Monoclinic MgCu2Cl6 from first principles

MgCu2Cl6 was modelled from MgMn2Cl6 (C2/m; itself a constructed crystal) by replacing Mn by Cu.

Our DFT code relaxed the cell in r2SCAN+rVV10, with our DFT code's soft PAW datasets, plane waves to 500 eV, Gaussian smearing of 0.1 eV. That geometry also served for the hybrid HSE06 (our DFT code). A copy was also relaxed with rVV10 (our DFT code).

Computing times, on virtual CPUs of a shared AMD EPYC server
Method | k-points | One run
r2SCAN+rVV10 (our DFT code) | 8×5×8 | 3.7 min on 2 CPUs
rVV10 (our DFT code) | 8×5×8 | 63 s on 2 CPUs
r2SCAN (our DFT code) | 8×5×8 | 3.7 min on 4 CPUs
HSE06 (our DFT code) | 5×3×5 | 55 s on 4 CPUs
One run is the wall time to compute the 9-atom cell from scratch, at fixed geometry with those k-points, plus any analysis of its bands, orbitals and charges, which differs between methods.

A machine-learned potential finds that this structure, once disturbed, distorts and gains at least 24 meV per atom. Bulk MgCu2Cl6 was computed with parallel spins. At its relaxed geometry under rVV10, the lower of two antiparallel starts ends within 15 meV per magnetic atom, so the true order is left open. A review of the runs doubts the spin moment per atom, band gap and formation energy from LDA (SIESTA), as the run may have ended in a false, metastable or unconverged electronic or spin state.

Property | r2SCAN+rVV10 | HSE06 | rVV10
Band gap (eV) | 0.26 | 2.12 | 0.00
Formation energy (eV/atom) | −1.235 | n/a | −1.120
Spin moment per atom (μB) | 0.22 | 0.22 | 0.22
Volume per atom (Å³) | 20.95 | n/a | 21.30
Highest TO phonon at Γ (cm⁻¹) | n/a | n/a | 331

The r2SCAN+rVV10 gap is so narrow that the bands may be crossed or inverted. Local-orbital LDA in the program SIESTA disagrees on the spin moment per atom, giving 0.00 μB. PBEsol+DMFT in the program w2dynamics has no result, as its Monte Carlo chains kept copper's hole in too low an orbital.

At 0 K, r2SCAN+rVV10 finds a vibration that is very soft or unstable.

data_MgCu2Cl6
_symmetry_space_group_name_H-M 'C2/m'
_symmetry_Int_Tables_number 12
_cell_length_a 14.784
_cell_length_b 3.649
_cell_length_c 7.226
_cell_angle_alpha 90
_cell_angle_beta 104.64
_cell_angle_gamma 90
loop_
_atom_site_label
_atom_site_fract_x
_atom_site_fract_y
_atom_site_fract_z
Mg1 0 0 0
Cl1 0.1685 0 0.0934
Cl2 0.1729 0 0.5761
Cl3 0.5097 0 0.2468
Cu1 0.6701 0 0.3279